Relaxed structures from a DFT study of the intrinsic stacking fault on (111) in a random zinc-blende Cd0.5Mg0.5Te alloy

They can include metastable forms and reference structures, such as a clean host or a free molecule. Learned potentials proposed many of the starting structures, and made any amorphous part.

The alloy (36 Cd, 36 Mg and 72 Te atoms), relaxed in r2SCAN:
144
Lattice="13.8125 -7.9747 0 0 15.9493 0 0 -2.6582 22.5655" pbc="T T T"
Mg 11.525 -6.665 0.489
Mg 4.587 -2.652 0.468
Cd 9.213 -2.658 0.49
Mg 2.291 1.305 0.466
Cd 6.887 1.324 0.46
Mg 11.521 1.35 0.468
Cd 0.004 5.321 0.484
Cd 4.611 5.322 0.465
Cd 9.226 5.32 0.455
Mg 13.81 5.322 0.457
Mg 2.311 9.311 0.48
Cd 6.909 9.295 0.488
Te 11.511 -6.643 3.291
Te 4.6 -2.701 3.267
Te 9.243 -2.682 3.33
Te 13.794 -2.673 3.327
Te 2.269 1.342 3.266
Te 6.897 1.321 3.296
Te 11.511 1.305 3.265
Te 4.639 5.335 3.301
Te 13.775 5.336 3.258
Te 9.209 5.358 3.298
Te 2.34 9.321 3.277
Te 6.913 9.304 3.334
Mg 9.219 -5.332 4.226
Mg 13.801 -5.325 4.226
Cd 6.903 -1.354 4.239
Cd 2.298 -1.335 4.222
Mg 11.516 -1.32 4.223
Cd 4.585 2.661 4.248
Cd 9.214 2.673 4.222
Cd 2.305 6.651 4.244
Mg 6.916 6.656 4.239
Mg 11.509 6.662 4.214
Cd 0.004 10.637 4.219
Mg 4.617 10.626 4.25
Te 9.18 -5.303 7.028
Te 11.516 -1.319 7.018
Te 0.036 2.672 7.024
Te 6.864 6.626 7.04
Te 11.508 6.656 7.011
Te 2.335 -1.355 7.062
Te 6.87 -1.355 7.08
Te 4.599 2.658 7.093
Te 9.172 2.683 7.061
Te 2.342 6.631 7.085
Te 4.606 10.623 7.054
Te 0.031 10.651 7.058
Mg 6.896 -4.001 7.987
Cd 11.514 -3.993 7.98
Cd 0.012 0 7.984
Mg 4.6 0.008 7.973
Cd 9.199 0 7.978
Mg 2.305 3.985 7.997
Mg 6.888 3.996 8
Cd 11.51 3.991 7.994
Cd 0.012 7.975 8.002
Mg 4.612 7.987 8.004
Cd 9.188 7.97 7.984
Mg 2.325 11.955 7.99
Te 6.905 -4.03 10.786
Te 11.546 -3.975 10.818
Te 0.004 -0.032 10.822
Te 4.602 0.002 10.771
Te 9.215 0.01 10.813
Te 2.303 4.027 10.797
Te 6.901 4.033 10.803
Te 11.505 4.027 10.834
Te 0.03 7.963 10.843
Te 4.602 7.978 10.811
Te 9.169 7.953 10.824
Te 2.269 11.935 10.79
Cd 11.498 -6.656 11.746
Cd 4.594 -2.671 11.735
Mg 4.601 5.329 11.741
Mg 2.317 9.304 11.749
Cd 9.203 -2.668 11.751
Cd 2.303 1.349 11.757
Cd 11.527 1.346 11.774
Cd 6.898 1.353 11.755
Mg 0.013 5.318 11.765
Mg 9.2 5.313 11.764
Mg 6.891 9.293 11.752
Mg 0.009 13.277 11.751
Te 4.582 5.292 14.543
Te 11.482 -6.66 14.59
Te 4.594 -2.63 14.575
Te 9.208 -2.623 14.591
Te 2.326 1.346 14.602
Te 6.906 1.305 14.599
Te 11.513 1.336 14.622
Te 0.033 5.335 14.567
Te 9.233 5.323 14.569
Te 13.778 5.292 14.55
Te 2.276 9.292 14.552
Te 6.925 9.288 14.553
Cd 6.901 -3.991 15.52
Cd 11.523 -3.98 15.514
Cd 0.003 -0.01 15.514
Mg 4.603 0.005 15.52
Mg 9.215 0.016 15.521
Mg 13.811 -0.001 15.509
Mg 2.297 3.992 15.513
Cd 6.909 3.991 15.53
Mg 11.503 3.986 15.531
Cd 4.599 7.968 15.511
Mg 9.195 7.963 15.512
Cd 2.292 11.959 15.529
Te 4.64 -0.02 18.324
Te 9.214 0.041 18.325
Te 13.783 0.022 18.313
Te 2.332 3.998 18.317
Te 11.507 3.99 18.341
Te 9.2 7.937 18.313
Te 6.876 -3.975 18.36
Te 11.519 -3.989 18.353
Te 0.01 -0.042 18.355
Te 6.91 3.991 18.378
Te 4.593 7.945 18.35
Te 2.295 11.992 18.371
Mg 6.909 1.33 19.248
Cd 11.506 -6.665 19.282
Mg 4.593 -2.649 19.282
Cd 9.204 -2.639 19.28
Cd 2.319 1.326 19.276
Mg 11.506 1.343 19.265
Cd 0.021 5.329 19.295
Mg 4.611 5.306 19.274
Mg 9.214 5.309 19.268
Mg 13.794 5.297 19.291
Cd 2.29 9.306 19.297
Cd 6.909 9.295 19.288
Te 6.915 1.33 22.049
Te 11.513 -6.686 22.118
Te 4.566 -2.679 22.083
Te 9.239 -2.639 22.117
Te 2.305 1.291 22.113
Te 11.548 1.317 22.069
Te 0.01 5.349 22.134
Te 4.578 5.337 22.073
Te 9.24 5.342 22.071
Te 13.807 5.309 22.098
Te 2.295 9.303 22.142
Te 6.878 9.322 22.123

The alloy (36 Cd, 36 Mg and 72 Te atoms), relaxed in r2SCAN:
144
Lattice="13.8125 -7.9747 0 0 15.9493 0 2.3021 1.3291 22.5657" pbc="T T T"
Cd 9.213 -2.655 0.49
Cd 13.818 -2.652 0.485
Mg 2.291 1.306 0.465
Cd 6.889 1.323 0.462
Mg 11.522 1.35 0.469
Cd 4.612 5.321 0.467
Cd 9.225 5.321 0.455
Mg 13.81 5.325 0.458
Mg 2.31 9.31 0.48
Cd 6.909 9.295 0.485
Mg 11.524 9.285 0.488
Mg 4.588 13.299 0.468
Te 9.243 -2.682 3.331
Te 13.793 -2.673 3.328
Te 2.268 1.34 3.265
Te 6.897 1.32 3.297
Te 11.511 1.303 3.266
Te 4.639 5.333 3.303
Te 13.774 5.335 3.258
Te 9.207 5.355 3.297
Te 2.339 9.319 3.278
Te 6.911 9.303 3.331
Te 11.511 9.306 3.29
Te 4.6 13.247 3.266
Mg 13.802 -5.326 4.225
Cd 6.903 -1.355 4.24
Mg 11.516 -1.321 4.226
Cd 4.584 2.658 4.249
Cd 9.215 2.671 4.226
Cd 13.816 2.661 4.22
Cd 2.305 6.649 4.244
Mg 6.916 6.656 4.239
Mg 11.506 6.661 4.211
Mg 9.217 10.616 4.224
Cd 2.298 14.612 4.221
Mg 4.615 10.625 4.25
Te 13.853 -5.301 7.023
Te 11.519 -1.316 7.021
Te 6.868 6.632 7.039
Te 11.504 6.658 7.007
Te 9.178 10.647 7.026
Te 6.871 -1.355 7.08
Te 4.6 2.657 7.094
Te 9.175 2.684 7.065
Te 13.844 2.678 7.058
Te 2.343 6.63 7.085
Te 4.605 10.626 7.054
Te 2.336 14.595 7.061
Cd 11.514 -3.995 7.972
Mg 4.601 0.006 7.975
Cd 9.199 -0.001 7.982
Cd 13.829 0.002 8.005
Mg 2.309 3.987 8.003
Mg 6.888 4.001 7.994
Cd 11.512 3.996 7.994
Mg 4.613 7.988 8.001
Cd 9.191 7.974 7.993
Cd 13.822 7.974 7.975
Mg 6.895 11.949 7.988
Mg 2.324 11.957 7.992
Te 11.544 -3.98 10.808
Te 4.6 -0.004 10.773
Te 9.211 0.005 10.818
Te 13.847 -0.012 10.847
Te 2.308 4.027 10.805
Te 6.899 4.039 10.794
Te 11.508 4.033 10.835
Te 13.809 7.936 10.812
Te 4.602 7.976 10.805
Te 9.174 7.956 10.834
Te 2.265 11.935 10.793
Te 6.902 11.917 10.787
Cd 2.297 1.342 11.742
Cd 6.894 1.356 11.743
Cd 4.594 13.277 11.743
Cd 9.202 -2.674 11.751
Mg 13.823 -2.66 11.754
Cd 11.526 1.346 11.758
Mg 4.603 5.331 11.753
Mg 9.199 5.314 11.763
Mg 13.821 5.306 11.768
Mg 2.32 9.304 11.754
Mg 6.891 9.291 11.751
Cd 11.502 9.294 11.758
Te 9.226 -2.674 14.592
Te 13.786 -2.673 14.553
Te 2.264 1.312 14.582
Te 6.893 1.365 14.582
Te 11.516 1.37 14.601
Te 4.628 5.332 14.56
Te 9.209 5.284 14.567
Te 13.814 5.318 14.574
Te 2.339 9.324 14.559
Te 6.883 9.276 14.551
Te 11.534 9.309 14.606
Te 4.574 13.277 14.584
Mg 11.512 -3.992 15.52
Cd 4.595 0.001 15.533
Cd 9.202 0.007 15.522
Cd 13.833 0.002 15.504
Cd 2.306 3.994 15.511
Mg 6.903 4.003 15.518
Mg 11.519 4.013 15.516
Mg 4.597 7.968 15.509
Cd 9.207 7.966 15.528
Mg 13.804 7.954 15.531
Cd 6.899 11.948 15.523
Mg 2.285 11.958 15.51
Te 11.506 -4.023 18.319
Te 13.821 -0.004 18.345
Te 6.941 3.971 18.321
Te 11.517 4.032 18.321
Te 4.632 7.984 18.313
Te 13.81 7.972 18.34
Te 2.27 11.983 18.314
Te 4.598 0.031 18.376
Te 9.179 0.015 18.364
Te 2.312 3.95 18.351
Te 9.211 7.974 18.378
Te 6.894 11.93 18.362
Mg 9.211 5.315 19.249
Cd 9.212 -2.665 19.289
Cd 13.811 -2.675 19.286
Mg 2.284 1.312 19.287
Mg 6.896 1.343 19.283
Cd 11.509 1.351 19.275
Cd 4.621 5.315 19.278
Mg 13.807 5.328 19.271
Cd 2.321 9.313 19.292
Mg 6.912 9.288 19.276
Mg 11.516 9.293 19.265
Cd 4.59 13.294 19.3
Te 9.218 5.316 22.049
Te 13.816 -2.696 22.121
Te 9.182 -2.638 22.125
Te 2.296 1.323 22.095
Te 6.869 1.31 22.084
Te 11.544 1.35 22.114
Te 4.607 5.279 22.114
Te 13.85 5.305 22.073
Te 2.313 9.337 22.131
Te 6.88 9.322 22.074
Te 11.542 9.329 22.068
Te 4.596 13.291 22.144

The alloy (36 Cd, 36 Mg and 72 Te atoms), relaxed in r2SCAN:
144
Lattice="13.8125 -7.9747 0 0 15.9493 0 -2.3021 1.3291 22.566" pbc="T T T"
Cd 9.212 -2.655 0.49
Mg 2.29 1.304 0.466
Cd 6.887 1.324 0.462
Mg 11.522 1.35 0.469
Cd 0.003 5.324 0.483
Cd 4.612 5.322 0.466
Cd 9.225 5.321 0.456
Mg 2.31 9.31 0.478
Cd 6.908 9.296 0.486
Mg 11.524 9.284 0.487
Mg -0.003 13.299 0.458
Mg 4.587 13.299 0.469
Te 11.512 -6.645 3.29
Te 9.243 -2.682 3.331
Te 2.269 1.34 3.266
Te 6.898 1.32 3.298
Te 11.513 1.304 3.267
Te -0.017 5.302 3.327
Te 4.64 5.333 3.301
Te 9.209 5.355 3.298
Te 2.34 9.32 3.276
Te 6.913 9.304 3.332
Te 4.602 13.247 3.267
Te -0.037 13.31 3.258
Cd 6.904 -1.354 4.241
Mg 11.517 -1.322 4.224
Mg -0.01 2.649 4.225
Cd 4.585 2.658 4.249
Cd 9.216 2.671 4.226
Cd 2.307 6.65 4.242
Mg 6.916 6.656 4.236
Mg 11.508 6.66 4.212
Cd 0.005 10.636 4.221
Mg 4.616 10.624 4.249
Mg 9.22 10.616 4.224
Cd 2.3 14.612 4.223
Te 9.18 -5.302 7.026
Te 11.514 -1.317 7.019
Te 0.037 2.674 7.023
Te 6.862 6.629 7.036
Te 11.504 6.657 7.009
Te 6.87 -1.354 7.082
Te 4.598 2.657 7.095
Te 9.172 2.683 7.064
Te 2.343 6.633 7.083
Te 4.603 10.624 7.053
Te 0.029 10.654 7.06
Te 2.335 14.595 7.063
Cd 11.514 -3.992 7.979
Cd 0.009 0.001 7.977
Mg 4.6 0.007 7.979
Cd 9.198 0 7.985
Mg 2.306 3.989 7.997
Mg 6.886 4 7.995
Cd 11.508 3.994 7.996
Cd 0.012 7.975 7.998
Mg 4.613 7.988 8.006
Cd 9.185 7.972 7.984
Mg 6.894 11.947 7.981
Mg 2.323 11.956 7.993
Te 11.548 -3.978 10.817
Te 4.603 -0.002 10.778
Te 9.214 0.007 10.821
Te 2.306 4.032 10.797
Te 6.9 4.04 10.796
Te 11.505 4.03 10.838
Te 0.033 7.958 10.838
Te 4.607 7.976 10.813
Te 9.168 7.953 10.823
Te 2.269 11.934 10.795
Te 6.904 11.912 10.778
Te 0 15.915 10.815
Cd 9.202 -2.675 11.747
Cd 2.299 1.349 11.742
Cd 6.898 1.358 11.749
Mg 2.319 9.3 11.745
Cd 11.497 9.291 11.744
Cd 4.598 13.275 11.74
Cd 11.531 1.344 11.765
Mg 0.013 5.316 11.768
Mg 4.602 5.33 11.752
Mg 9.198 5.316 11.767
Mg 6.893 9.291 11.761
Mg 0.01 13.281 11.756
Te 2.284 9.279 14.547
Te 9.18 -2.673 14.588
Te 2.291 1.364 14.582
Te 6.906 1.373 14.589
Te 11.546 1.351 14.611
Te 0.026 5.328 14.572
Te 4.606 5.287 14.558
Te 9.205 5.32 14.575
Te 6.93 9.309 14.565
Te 11.471 9.281 14.588
Te -0.026 13.277 14.557
Te 4.624 13.276 14.582
Cd 11.517 -3.987 15.52
Cd 4.599 0.005 15.52
Cd 9.215 0.007 15.514
Mg 2.305 4.002 15.518
Mg 6.911 4.012 15.515
Mg 11.498 4.001 15.512
Mg 0.005 7.965 15.513
Cd 4.609 7.968 15.523
Mg 9.191 7.958 15.528
Mg 6.901 11.944 15.517
Cd 2.294 11.953 15.518
Cd -0.007 15.944 15.532
Te 2.339 3.971 18.321
Te 6.912 4.031 18.319
Te 11.478 4.013 18.316
Te 0.031 7.984 18.317
Te 9.203 7.973 18.338
Te 6.899 11.923 18.316
Te 11.522 -4.025 18.359
Te -0.005 0.03 18.374
Te 4.575 0.014 18.361
Te 9.212 -0.004 18.354
Te 4.609 7.974 18.371
Te 2.29 11.931 18.357
Mg 4.608 5.316 19.248
Cd 9.204 -2.678 19.287
Mg 2.293 1.342 19.282
Cd 11.529 1.341 19.289
Cd 6.901 1.352 19.28
Cd 0.02 5.314 19.28
Mg 9.201 5.33 19.271
Mg 2.311 9.29 19.274
Mg 6.911 9.293 19.267
Mg 11.491 9.284 19.287
Cd -0.013 13.294 19.301
Cd 4.607 13.283 19.288
Te 4.613 5.318 22.049
Te 9.21 -2.697 22.122
Te 4.576 -2.638 22.124
Te 2.263 1.31 22.084
Te 6.937 1.351 22.118
Te 11.52 1.363 22.129
Te 0.002 5.278 22.116
Te 9.245 5.305 22.073
Te 2.277 9.323 22.073
Te 6.937 9.329 22.07
Te 11.504 9.296 22.094
Te -0.008 13.292 22.145

The alloy (36 Cd, 36 Mg and 72 Te atoms), relaxed in r2SCAN:
144
Lattice="13.8125 -7.9747 0 0 15.9493 0 2.3021 1.3291 22.5656" pbc="T T T"
Mg 13.809 5.325 0.446
Cd 9.212 -2.66 0.488
Cd 13.818 -2.652 0.495
Mg 2.297 1.308 0.463
Cd 6.891 1.326 0.462
Mg 11.513 1.347 0.466
Cd 4.61 5.321 0.466
Cd 9.219 5.322 0.468
Mg 2.306 9.307 0.467
Cd 6.907 9.292 0.494
Mg 11.525 9.285 0.476
Mg 4.589 13.298 0.463
Te 13.775 5.336 3.25
Te 9.243 -2.683 3.328
Te 13.794 -2.673 3.335
Te 2.271 1.341 3.264
Te 6.898 1.321 3.297
Te 11.509 1.303 3.265
Te 4.638 5.335 3.301
Te 9.208 5.357 3.308
Te 2.338 9.32 3.267
Te 6.912 9.304 3.338
Te 11.512 9.305 3.281
Te 4.6 13.248 3.263
Mg 13.802 -5.329 4.223
Cd 6.903 -1.355 4.236
Mg 11.515 -1.321 4.227
Cd 4.585 2.66 4.247
Cd 9.216 2.67 4.23
Cd 13.816 2.663 4.212
Cd 2.306 6.654 4.244
Mg 6.914 6.656 4.243
Mg 11.511 6.663 4.21
Mg 4.612 10.626 4.246
Mg 9.222 10.615 4.221
Cd 2.298 14.612 4.219
Te 13.85 -5.303 7.021
Te 11.514 -1.319 7.022
Te 6.862 6.63 7.042
Te 11.507 6.657 7.007
Te 9.18 10.645 7.023
Te 6.87 -1.355 7.076
Te 4.599 2.658 7.091
Te 9.172 2.681 7.068
Te 13.842 2.677 7.052
Te 2.34 6.633 7.084
Te 4.602 10.623 7.05
Te 2.334 14.595 7.061
Cd 11.513 -3.997 7.977
Mg 4.6 0.007 7.97
Cd 9.197 -0.003 7.987
Cd 13.823 0.003 8.002
Mg 2.306 3.987 7.993
Mg 6.886 4 7.998
Cd 11.511 3.993 7.992
Mg 4.609 7.988 8.006
Cd 9.189 7.971 7.985
Cd 13.822 7.975 7.982
Mg 6.894 11.947 7.976
Mg 2.321 11.955 7.989
Te 11.545 -3.983 10.814
Te 4.607 0.002 10.769
Te 9.213 0.005 10.823
Te 13.842 -0.011 10.843
Te 2.309 4.031 10.793
Te 6.9 4.041 10.799
Te 11.51 4.031 10.832
Te 13.814 7.943 10.82
Te 4.6 7.978 10.813
Te 9.173 7.955 10.826
Te 2.266 11.934 10.79
Te 6.903 11.917 10.774
Cd 9.201 -2.677 11.745
Mg 13.824 -2.66 11.747
Cd 2.304 1.35 11.736
Cd 6.898 1.359 11.747
Mg 4.602 5.331 11.748
Mg 2.316 9.304 11.748
Mg 6.892 9.293 11.739
Cd 4.595 13.278 11.723
Cd 11.527 1.348 11.764
Mg 9.202 5.314 11.756
Mg 13.823 5.307 11.754
Cd 11.499 9.291 11.755
Te 13.845 -2.648 14.544
Te 6.935 9.313 14.536
Te 9.207 -2.695 14.583
Te 2.332 1.347 14.573
Te 6.906 1.376 14.587
Te 11.51 1.37 14.607
Te 4.579 5.304 14.553
Te 9.241 5.298 14.558
Te 13.781 5.299 14.554
Te 2.271 9.285 14.551
Te 11.482 9.277 14.6
Te 4.597 13.291 14.56
Cd 13.807 -5.318 15.513
Cd 6.907 -1.312 15.508
Cd 11.519 -1.327 15.495
Mg 4.608 2.673 15.521
Mg 9.206 2.667 15.522
Mg 13.825 2.664 15.508
Mg 2.311 6.65 15.501
Cd 6.909 6.637 15.498
Mg 11.513 6.633 15.524
Cd 4.598 10.613 15.501
Mg 9.206 10.62 15.528
Cd 2.28 14.62 15.517
Te 11.512 -1.33 18.337
Te 4.6 2.625 18.323
Te 9.173 2.677 18.325
Te 13.82 2.697 18.309
Te 2.307 6.646 18.301
Te 11.514 6.643 18.331
Te 6.935 6.658 18.344
Te 4.634 10.622 18.342
Te 9.212 10.596 18.328
Te 13.813 -5.359 18.357
Te 6.902 -1.296 18.35
Te 2.268 14.638 18.363
Mg 9.222 5.318 19.246
Cd 9.202 -2.675 19.285
Cd 13.821 -2.674 19.284
Mg 2.309 1.334 19.286
Mg 6.903 1.344 19.279
Cd 11.508 1.349 19.269
Cd 4.613 5.308 19.273
Mg 13.799 5.323 19.277
Cd 2.302 9.307 19.291
Mg 6.918 9.301 19.27
Mg 11.505 9.29 19.265
Cd 4.593 13.297 19.295
Te 13.82 -2.694 22.121
Te 9.18 -2.645 22.124
Te 2.303 1.327 22.094
Te 6.873 1.311 22.083
Te 11.538 1.345 22.109
Te 4.604 5.281 22.114
Te 9.217 5.319 22.051
Te 13.841 5.305 22.081
Te 2.303 9.332 22.132
Te 6.882 9.323 22.073
Te 11.537 9.326 22.072
Te 4.597 13.291 22.142

The alloy (36 Cd, 36 Mg and 72 Te atoms), relaxed in r2SCAN:
144
Lattice="13.8125 -7.9747 0 0 15.9493 0 -2.3021 1.3291 22.5658" pbc="T T T"
Mg -0.003 13.3 0.447
Cd 9.21 -2.66 0.489
Mg 2.296 1.306 0.458
Cd 6.891 1.326 0.466
Mg 11.516 1.35 0.464
Cd 0.004 5.325 0.488
Cd 4.613 5.324 0.474
Cd 9.221 5.322 0.465
Mg 2.306 9.309 0.467
Cd 6.906 9.294 0.492
Mg 11.525 9.284 0.481
Mg 4.587 13.297 0.462
Te 11.512 -6.644 3.285
Te 9.242 -2.683 3.329
Te 2.269 1.34 3.26
Te 6.897 1.321 3.299
Te 11.509 1.304 3.263
Te -0.02 5.303 3.33
Te 4.638 5.336 3.307
Te 9.208 5.356 3.306
Te 2.338 9.321 3.267
Te 6.911 9.304 3.336
Te 4.599 13.248 3.262
Te -0.037 13.311 3.25
Cd 6.901 -1.356 4.237
Mg 11.514 -1.32 4.225
Mg -0.01 2.648 4.221
Cd 4.583 2.659 4.248
Cd 9.216 2.67 4.23
Cd 2.303 6.655 4.242
Mg 6.915 6.657 4.243
Mg 11.511 6.662 4.211
Cd 0.002 10.638 4.213
Mg 4.612 10.626 4.246
Mg 9.221 10.615 4.221
Cd 2.298 14.613 4.22
Te 11.514 -1.318 7.021
Te 0.04 2.671 7.02
Te 6.864 6.629 7.043
Te 11.508 6.657 7.007
Te 9.182 10.646 7.023
Te 6.872 -1.356 7.078
Te 4.599 2.657 7.092
Te 9.173 2.682 7.068
Te 2.342 6.634 7.083
Te 4.603 10.624 7.051
Te 0.03 10.652 7.052
Te 2.336 14.595 7.061
Cd 11.516 -3.996 7.975
Cd 0.011 0 7.981
Mg 4.602 0.006 7.973
Cd 9.198 -0.002 7.988
Mg 2.307 3.988 7.993
Mg 6.886 3.999 7.998
Cd 11.512 3.994 7.992
Cd 0.012 7.977 8.001
Mg 4.611 7.988 8.005
Cd 9.191 7.972 7.985
Mg 6.895 11.946 7.978
Mg 2.322 11.955 7.989
Te 11.546 -3.981 10.812
Te 4.605 -0.001 10.772
Te 9.209 0.005 10.824
Te 2.307 4.032 10.793
Te 6.896 4.039 10.8
Te 11.506 4.031 10.832
Te 0.028 7.962 10.842
Te 4.599 7.979 10.811
Te 9.171 7.957 10.825
Te 2.263 11.933 10.79
Te 6.903 11.914 10.775
Te 0.001 15.916 10.82
Cd 9.202 -2.678 11.743
Cd 2.302 1.351 11.735
Mg 4.6 5.333 11.748
Mg 2.314 9.303 11.747
Mg 6.89 9.291 11.744
Cd 4.594 13.273 11.722
Cd 11.526 1.347 11.761
Cd 6.895 1.358 11.753
Mg 0.012 5.315 11.752
Mg 9.198 5.316 11.752
Cd 11.499 9.292 11.751
Mg 0.008 13.28 11.756
Te 2.271 9.283 14.549
Te 6.933 9.309 14.543
Te 9.213 -2.698 14.58
Te 2.331 1.35 14.571
Te 6.904 1.375 14.595
Te 11.513 1.368 14.603
Te 0.036 5.328 14.55
Te 4.578 5.307 14.552
Te 9.237 5.301 14.553
Te 11.484 9.278 14.595
Te -0.035 13.272 14.558
Te 4.599 13.283 14.558
Cd 6.91 -1.317 15.499
Cd 11.521 -1.325 15.499
Cd -0.007 2.656 15.515
Mg 4.606 2.676 15.522
Mg 9.21 2.669 15.51
Cd 6.911 6.634 15.51
Mg 11.509 6.634 15.518
Mg 2.311 6.65 15.513
Mg 0.012 10.637 15.51
Cd 4.598 10.608 15.512
Mg 9.208 10.617 15.524
Cd 2.28 14.618 15.502
Te 2.294 -1.299 18.344
Te 6.907 -1.326 18.34
Te 11.516 -1.329 18.342
Te 4.57 2.681 18.325
Te 9.211 2.699 18.31
Te 2.333 6.663 18.315
Te 11.482 6.66 18.324
Te 0.036 10.627 18.311
Te 9.209 10.588 18.323
Te -0.006 2.623 18.36
Te 6.909 6.643 18.361
Te 4.608 10.594 18.356
Mg 4.607 5.322 19.25
Cd 9.211 -2.684 19.286
Mg 2.305 1.339 19.279
Cd 11.516 1.347 19.284
Cd 6.9 1.351 19.276
Cd 0.023 5.312 19.28
Mg 9.208 5.326 19.271
Mg 2.304 9.296 19.271
Mg 6.912 9.297 19.268
Mg 11.504 9.297 19.282
Cd -0.014 13.294 19.292
Cd 4.596 13.278 19.283
Te 9.213 -2.697 22.122
Te 2.271 1.309 22.083
Te 6.934 1.346 22.115
Te 11.513 1.362 22.128
Te 0.004 5.283 22.12
Te 4.612 5.319 22.054
Te 9.24 5.307 22.077
Te 2.277 9.322 22.073
Te 6.934 9.328 22.074
Te 11.508 9.3 22.091
Te -0.009 13.292 22.137
Te 4.575 13.306 22.123

The alloy (36 Cd, 36 Mg and 72 Te atoms), relaxed in r2SCAN:
144
Lattice="13.8125 -7.9747 0 0 15.9493 0 0 -2.6582 22.5656" pbc="T T T"
Mg 13.81 5.326 0.447
Mg 11.524 -6.665 0.479
Mg 4.588 -2.654 0.463
Cd 9.212 -2.665 0.494
Mg 2.295 1.306 0.46
Cd 6.89 1.324 0.463
Mg 11.517 1.349 0.463
Cd 0.004 5.32 0.488
Cd 4.612 5.324 0.471
Cd 9.223 5.325 0.467
Mg 2.31 9.309 0.471
Cd 6.908 9.295 0.489
Te 13.776 5.336 3.25
Te 11.512 -6.645 3.283
Te 4.6 -2.703 3.263
Te 9.243 -2.685 3.332
Te 13.793 -2.674 3.33
Te 2.269 1.34 3.261
Te 6.897 1.32 3.298
Te 11.509 1.303 3.263
Te 4.638 5.335 3.305
Te 9.209 5.357 3.307
Te 2.339 9.32 3.27
Te 6.912 9.302 3.333
Mg 9.221 -5.337 4.223
Mg 13.802 -5.329 4.223
Cd 6.902 -1.356 4.237
Cd 2.299 -1.337 4.22
Mg 11.515 -1.321 4.226
Cd 4.583 2.658 4.246
Cd 9.215 2.669 4.228
Cd 2.304 6.653 4.243
Mg 6.915 6.656 4.243
Mg 11.512 6.662 4.211
Cd 0.003 10.637 4.212
Mg 4.614 10.624 4.247
Te 9.181 -5.304 7.024
Te 11.514 -1.317 7.021
Te 0.037 2.673 7.021
Te 6.863 6.631 7.043
Te 11.508 6.66 7.008
Te 2.335 -1.353 7.061
Te 6.871 -1.354 7.078
Te 4.599 2.659 7.091
Te 9.172 2.683 7.066
Te 2.34 6.634 7.084
Te 4.604 10.625 7.05
Te 0.03 10.654 7.05
Mg 6.896 -4.002 7.978
Cd 11.514 -3.994 7.977
Cd 0.012 0.002 7.984
Mg 4.601 0.009 7.972
Cd 9.197 -0.001 7.986
Mg 2.306 3.987 7.994
Mg 6.886 4 7.997
Cd 11.511 3.995 7.99
Cd 0.011 7.979 8
Mg 4.61 7.99 8.005
Cd 9.19 7.972 7.988
Mg 2.322 11.956 7.987
Te 6.906 -4.037 10.775
Te 11.543 -3.983 10.815
Te 0.003 -0.034 10.822
Te 4.607 0.003 10.771
Te 9.211 0.005 10.823
Te 2.305 4.027 10.794
Te 6.897 4.037 10.798
Te 11.508 4.03 10.829
Te 0.028 7.964 10.841
Te 4.597 7.978 10.812
Te 9.171 7.952 10.828
Te 2.267 11.931 10.788
Cd 4.597 -2.673 11.715
Cd 9.2 -2.675 11.747
Cd 2.304 1.347 11.744
Mg 0.009 5.316 11.746
Mg 4.599 5.33 11.742
Mg 6.889 9.289 11.744
Cd 11.499 -6.66 11.754
Cd 11.526 1.348 11.761
Cd 6.899 1.357 11.755
Mg 9.199 5.311 11.754
Mg 2.313 9.303 11.751
Mg 0.011 13.277 11.752
Te 0.031 5.336 14.542
Te 4.573 5.305 14.544
Te 6.93 9.308 14.543
Te 11.483 -6.672 14.598
Te 4.601 -2.659 14.55
Te 9.208 -2.688 14.586
Te 2.333 1.346 14.583
Te 6.909 1.376 14.597
Te 11.51 1.374 14.603
Te 9.236 5.295 14.555
Te 13.781 5.293 14.551
Te 2.265 9.288 14.555
Mg 9.205 -5.329 15.512
Cd 13.805 -5.311 15.503
Cd 2.281 -1.336 15.51
Cd 6.906 -1.313 15.518
Cd 11.52 -1.32 15.502
Mg 4.608 2.678 15.522
Mg 9.21 2.669 15.532
Cd 6.906 6.631 15.5
Mg 11.512 6.63 15.509
Mg 2.309 6.653 15.505
Mg 0.01 10.639 15.523
Cd 4.595 10.614 15.5
Te 9.207 -5.318 18.309
Te 11.515 -1.291 18.345
Te 0.002 2.66 18.344
Te 4.634 2.678 18.323
Te 9.212 2.661 18.338
Te 13.789 2.677 18.328
Te 2.335 6.64 18.306
Te 6.911 6.608 18.347
Te 11.514 6.6 18.313
Te 4.601 10.659 18.34
Te 2.294 -1.366 18.355
Te 6.873 -1.307 18.364
Cd 11.505 -6.672 19.278
Mg 4.6 -2.654 19.281
Cd 9.205 -2.652 19.282
Cd 2.322 1.322 19.276
Mg 6.915 1.345 19.253
Mg 11.507 1.35 19.271
Cd 0.011 5.332 19.295
Mg 4.605 5.314 19.268
Mg 9.216 5.308 19.261
Mg 13.805 5.312 19.284
Cd 2.292 9.305 19.291
Cd 6.904 9.29 19.28
Te 11.514 -6.685 22.115
Te 4.571 -2.68 22.085
Te 9.237 -2.648 22.12
Te 2.307 1.294 22.118
Te 6.916 1.333 22.057
Te 11.542 1.321 22.077
Te 0.007 5.347 22.136
Te 4.58 5.336 22.07
Te 9.237 5.341 22.069
Te 13.81 5.313 22.092
Te 2.294 9.303 22.136
Te 6.878 9.319 22.12
